Relaxed surfaces of GaTa3Ag4O12 (P21/m)

Miller indices refer to the conventional cell with roughly a = 7.8 Å, b = 7.7 Å, c = 7.8 Å, beta = 90.1°. A slab's termination, or an adsorbate's site, needn't be the most stable one. Unless it was free, the lattice is the bulk crystal's, which may come from another functional.

A (100) slab (16 Ag, 4 Ga, 48 O and 12 Ta atoms, net moment 4 μB), relaxed in r2SCAN with the first 32 atoms held:
80
Lattice="7.7399 0 0 0 7.7721 0 0 0 30.402" pbc="T T F"
O 1.958 4.222 12.815
O 4.291 5.829 12.807
O 7.36 5.829 12.842
O 1.958 7.436 12.815
Ta 0.01 0 13.16
Ta 3.88 0 13.16
Ta 0.01 3.886 13.16
Ta 3.88 3.886 13.16
O 5.801 0.336 13.504
O 0.399 1.943 13.477
O 3.468 1.943 13.513
O 5.801 3.55 13.504
O 0.282 4.234 15.068
O 3.608 4.275 15.078
O 0.282 7.424 15.068
O 3.608 7.383 15.078
Ag 1.87 1.943 15.163
Ag 5.942 1.943 15.177
Ag 1.858 5.829 15.225
Ag 5.965 5.829 15.245
O 5.797 0.312 16.699
O 0.416 1.943 16.704
O 3.502 1.943 16.673
O 5.797 3.574 16.699
Ga 0.019 0 17.023
Ta 3.889 0 17.023
Ga 0.019 3.886 17.023
Ta 3.889 3.886 17.023
O 1.982 4.198 17.347
O 7.362 5.829 17.342
O 1.982 7.46 17.347
O 4.277 5.829 17.373
Ag 5.34 2.089 7.263
O 4.518 7.767 7.798
O 4.805 4.135 8.026
Ag 6.046 6.504 8.32
O 7.167 2.083 8.741
O 1.77 3.951 8.685
O 1.614 7.717 8.811
Ta 3.412 0.057 9.312
O 3.398 1.979 9.335
Ta 3.524 3.971 9.309
Ga 7.717 0.461 9.366
Ga 0.081 3.703 9.364
O 7.359 5.47 9.423
O 3.486 5.897 9.739
Ag 5.724 1.978 10.984
Ag 1.497 5.849 11
Ag 5.766 5.785 11.042
O 4.076 0.287 11.181
O 7.537 0.345 11.185
O 7.652 3.415 11.228
O 4.112 3.652 11.192
Ag 1.91 1.981 11.297
O 4.312 0.497 18.92
O 7.342 0.508 18.945
Ag 1.799 1.943 18.889
Ag 5.857 1.94 18.92
O 4.314 3.386 18.921
O 7.343 3.373 18.945
Ag 1.874 5.832 18.864
Ag 5.896 5.836 18.904
O 1.951 4.111 20.291
O 1.95 7.553 20.294
O 4.202 5.829 20.399
O 7.462 5.827 20.421
Ta 3.876 0.006 20.991
Ta 7.701 0.018 20.984
Ta 3.889 3.925 20.974
Ta 7.699 3.89 20.968
O 3.639 1.949 21.204
O 5.804 0.148 21.27
O 0.25 1.946 21.264
O 5.807 3.737 21.272
O 0.587 4.366 22.687
O 3.304 4.358 22.704
O 0.57 7.269 22.682
O 3.306 7.291 22.7
Ag 1.939 5.829 22.791
Ag 1.96 2.083 22.939

A (001) slab (16 Ag, 4 Ga, 48 O and 12 Ta atoms, net moment 4.1 μB), relaxed in r2SCAN with the first 33 atoms held:
80
Lattice="7.7271 0 0 0 7.7721 0 0 0 30.4458" pbc="T T F"
O 4.225 5.829 12.763
O 7.386 5.829 12.789
O 5.791 0.389 12.899
O 5.791 3.497 12.899
Ta 0.01 0 13.175
Ta 3.873 0 13.175
Ta 0.01 3.886 13.175
Ta 3.873 3.886 13.175
O 1.955 4.275 13.451
O 1.955 7.383 13.451
O 0.36 1.943 13.562
O 3.521 1.943 13.587
O 4.222 4.222 15.096
O 7.417 4.198 15.083
O 4.222 7.436 15.096
O 7.417 7.46 15.083
Ag 1.875 1.943 15.19
Ag 1.813 5.829 15.201
Ag 5.896 5.829 15.233
Ag 5.963 1.943 15.256
O 0.337 1.943 16.648
O 3.564 1.943 16.657
O 1.974 4.234 16.778
O 1.974 7.424 16.778
Ga 0.019 0 17.045
Ta 3.883 0 17.045
Ga 0.019 3.886 17.045
Ta 3.883 3.886 17.045
O 5.792 0.348 17.313
O 5.792 3.538 17.313
O 4.201 5.829 17.434
O 7.428 5.829 17.443
Ag 1.802 5.829 18.834
Ag 1.951 1.943 7.517
Ag 1.912 5.829 7.532
O 2.989 3.895 7.97
O 2.989 7.763 7.97
O 5.979 4.113 8.77
O 5.979 7.545 8.77
O 0.245 1.943 8.997
Ta 4.207 0.001 9.341
Ta 4.207 3.885 9.341
O 0.466 5.829 9.305
O 4.454 1.943 9.379
Ga 7.656 3.889 9.422
Ga 7.656 7.769 9.422
O 4.059 5.829 9.72
Ag 1.961 1.943 10.793
Ag 6.023 1.943 11.1
Ag 1.979 5.829 11.143
Ag 5.949 5.829 11.072
O 0.278 0.235 11.218
O 3.568 0.241 11.208
O 3.568 3.645 11.208
O 0.278 3.651 11.218
O 3.415 0.472 18.94
Ag 1.903 1.943 18.935
Ag 5.882 1.943 18.888
O 3.415 3.414 18.94
Ag 5.891 5.829 18.926
O 0.473 0.466 18.965
O 0.473 3.42 18.965
O 5.825 0.326 20.377
O 5.825 3.56 20.377
O 4.118 5.829 20.357
O 7.563 5.829 20.381
Ta 0.079 0.015 20.993
Ta 0.079 3.871 20.993
Ta 3.893 3.887 21.008
Ta 3.893 7.771 21.008
O 1.977 4.114 21.221
O 1.977 7.544 21.221
O 3.774 1.943 21.323
O 0.162 1.943 21.366
O 4.482 4.351 22.722
O 7.172 4.362 22.699
O 4.482 7.307 22.722
O 7.172 7.296 22.699
Ag 5.828 1.943 22.806
Ag 5.832 5.829 22.82

A (010) slab (16 Ag, 4 Ga, 48 O and 12 Ta atoms, net moment 4 μB), relaxed in r2SCAN with the first 32 atoms held:
80
Lattice="7.7399 0 0 -0.0191 7.727 0 0 0 30.4442" pbc="T T F"
O 5.782 3.519 12.943
O 4.132 5.782 12.89
O 7.458 5.772 12.931
O 5.777 0.324 12.967
Ga 0 0 13.279
Ta 3.87 0 13.279
Ta -0.01 3.864 13.279
Ta 3.86 3.864 13.279
O 0.263 1.955 13.627
O 1.939 4.208 13.615
O 1.943 7.403 13.591
O 3.589 1.945 13.668
Ag 1.839 1.798 15.222
Ag 5.946 1.778 15.222
O 4.271 4.217 15.222
O 7.341 4.181 15.222
Ag 1.798 5.881 15.222
Ag 5.87 5.866 15.222
O 4.238 7.377 15.222
O 7.324 7.408 15.222
O 3.589 1.945 16.776
O 0.263 1.955 16.817
O 1.939 4.208 16.829
O 1.943 7.403 16.853
Ga 0 0 17.165
Ta 3.87 0 17.165
Ta -0.01 3.864 17.165
Ta 3.86 3.864 17.165
O 5.777 0.324 17.477
O 5.782 3.519 17.502
O 7.458 5.772 17.513
O 4.132 5.782 17.554
Ag 6.001 1.523 7.58
O 4.425 4.377 7.619
O 7.259 4.407 7.57
Ag 5.826 5.823 7.556
Ag 1.323 5.946 7.568
O 4.462 7.289 7.593
O 7.223 7.261 7.613
O 0.105 1.918 8.988
O 3.714 1.931 9.007
O 1.918 4.118 9.07
O 1.909 7.459 9.063
Ta 3.839 3.849 9.316
Ta 3.788 7.717 9.346
Ta 7.707 3.755 9.356
Ga 7.686 7.725 9.55
O 5.77 0.315 9.932
O 5.788 3.517 9.893
O 4.066 5.792 9.942
O 7.47 5.767 9.97
Ag 1.809 5.907 11.313
O 0.443 0.375 11.389
O 3.454 0.37 11.374
Ag 1.894 1.898 11.352
Ag 5.838 1.865 11.381
O 0.399 3.5 11.365
O 3.446 3.494 11.393
Ag 5.851 5.844 11.362
Ag 1.823 1.825 18.991
Ag 1.733 5.987 19.123
O 0.294 0.204 19.164
O 3.591 0.222 19.195
O 3.481 3.573 19.155
O 0.327 3.686 19.189
Ag 6.041 1.792 19.291
Ag 5.95 6.035 19.284
Ga 0.047 0.021 21.024
Ta 3.852 0.007 21.018
Ta 3.814 3.813 20.959
O 5.772 3.822 21.01
Ta 0.028 3.867 21.012
O 5.777 0.017 21.123
O 3.861 5.757 21.154
O 7.721 5.764 21.215
O 3.879 1.953 21.587
O 7.732 1.979 21.567
O 1.956 3.871 21.601
O 1.965 7.715 21.598
Ag 1.823 1.832 22.981

A (11-1) slab (24 Ag, 6 Ga, 72 O and 18 Ta atoms, net moment 8 μB), relaxed in r2SCAN with the first 53 atoms held:
120
Lattice="10.9503 0 0 5.4842 9.4992 0 0 0 28.6787" pbc="T T F"
O 5.517 5.08 11.828
O 9.331 2.26 11.919
O 9.757 6.977 11.902
Ag 10.916 0.111 12.14
O 3.233 0.048 12.23
O 1.194 1.992 12.238
O 7.687 0.005 12.291
O 3.871 2.815 12.256
Ag 8.425 4.766 12.275
Ag 13.541 4.754 12.291
O 12.57 6.768 12.263
O 15.264 7.569 12.342
Ag 10.949 9.458 12.357
O 6.637 2.606 12.646
O 10.894 4.478 12.684
O 7.08 7.274 12.671
Ta 2.733 1.609 13.387
Ta 8.208 1.609 13.387
Ta 5.475 6.359 13.387
Ga 10.95 6.359 13.387
O 9.779 0.612 14.129
O 3.871 5.444 14.104
O 11.006 8.24 14.091
Ag 10.952 3.26 14.417
O 6.637 5.149 14.433
O 1.596 0.403 14.518
O 4.273 1.227 14.537
O 2.233 3.171 14.545
O 8.73 3.214 14.484
O 9.331 5.95 14.512
Ag 8.36 7.964 14.483
Ag 13.476 7.952 14.5
Ag 5.5 3.108 14.634
O 7.085 0.959 14.856
O 12.144 5.741 14.873
O 5.433 7.638 14.947
Ga 5.466 0.039 15.622
Ta 10.941 0.039 15.622
Ta 8.208 4.789 15.622
Ta 13.683 4.789 15.622
O 10.983 1.94 16.297
O 4.273 3.837 16.371
O 9.331 8.619 16.387
Ag 10.916 6.47 16.609
Ag 2.94 1.626 16.744
O 7.085 3.627 16.731
O 14.183 6.407 16.698
O 12.144 8.351 16.707
O 14.821 9.174 16.725
Ag 8.056 1.614 16.76
O 9.779 4.429 16.811
Ag 5.465 6.317 16.826
O 7.687 6.364 16.76
Ag 5.278 3.172 7.467
O 3.415 5.8 7.478
O 9.057 4.352 7.613
Ag 5.277 6.895 7.643
Ag 13.108 7.492 7.598
O 5.508 8.903 7.592
O 11.999 9.222 7.738
O 2.018 3.469 7.834
Ag 10.983 3.885 7.842
O 6.408 5.049 7.795
O 4.225 1.322 8
O 11.842 5.832 8.48
Ag 2.265 1.579 8.925
Ta 7.864 4.841 8.946
Ta 5.251 0.144 9.023
Ta 2.797 4.786 9.056
Ga 10.778 0.139 9.219
O 11.044 1.968 9.495
O 9.289 8.571 9.605
O 4.311 3.794 9.671
Ag 8.204 1.605 9.866
O 7.764 6.458 9.922
O 14.626 9.143 9.939
O 7.086 3.477 10.014
O 14.154 6.396 10.078
O 9.756 4.585 10.204
Ag 10.833 6.335 10.176
O 11.905 8.139 10.164
O 6.646 8.957 10.394
O 5.58 1.329 10.501
O 12.565 4.128 10.494
Ga 10.932 3.179 11.144
Ta 13.665 7.898 11.14
Ta 8.142 7.97 11.102
Ta 5.441 3.285 11.222
O 12.6 4.057 17.098
O 6.643 8.965 17.118
O 5.318 1.478 17.425
Ta 8.11 7.964 17.75
Ga 5.598 3.316 17.846
Ta 11.002 3.313 17.875
Ta 13.668 7.865 17.883
O 9.726 6.935 18.451
O 9.377 2.301 18.576
O 11.966 1.916 18.931
O 5.103 4.829 18.881
O 3.274 0.001 18.975
O 12.585 6.701 19.017
Ag 5.446 0.11 19.058
O 13.109 9.49 19.071
O 15.133 7.678 19.161
O 11.053 4.511 19.343
Ga 5.534 6.534 19.271
O 7.173 7.233 19.4
Ag 2.783 4.688 19.47
O 6.748 2.883 19.597
Ta 8.141 1.662 19.795
Ta 10.739 6.477 19.917
Ta 2.343 1.271 20.061
Ag 7.922 4.633 20.303
O 3.386 2.679 20.399
O 10.905 8.186 20.645
O 9.422 5.907 21.148
O 8.816 1.586 21.476
Ag 8.363 7.874 21.525
O 1.81 0.363 21.621
Ag 10.738 0.879 21.695
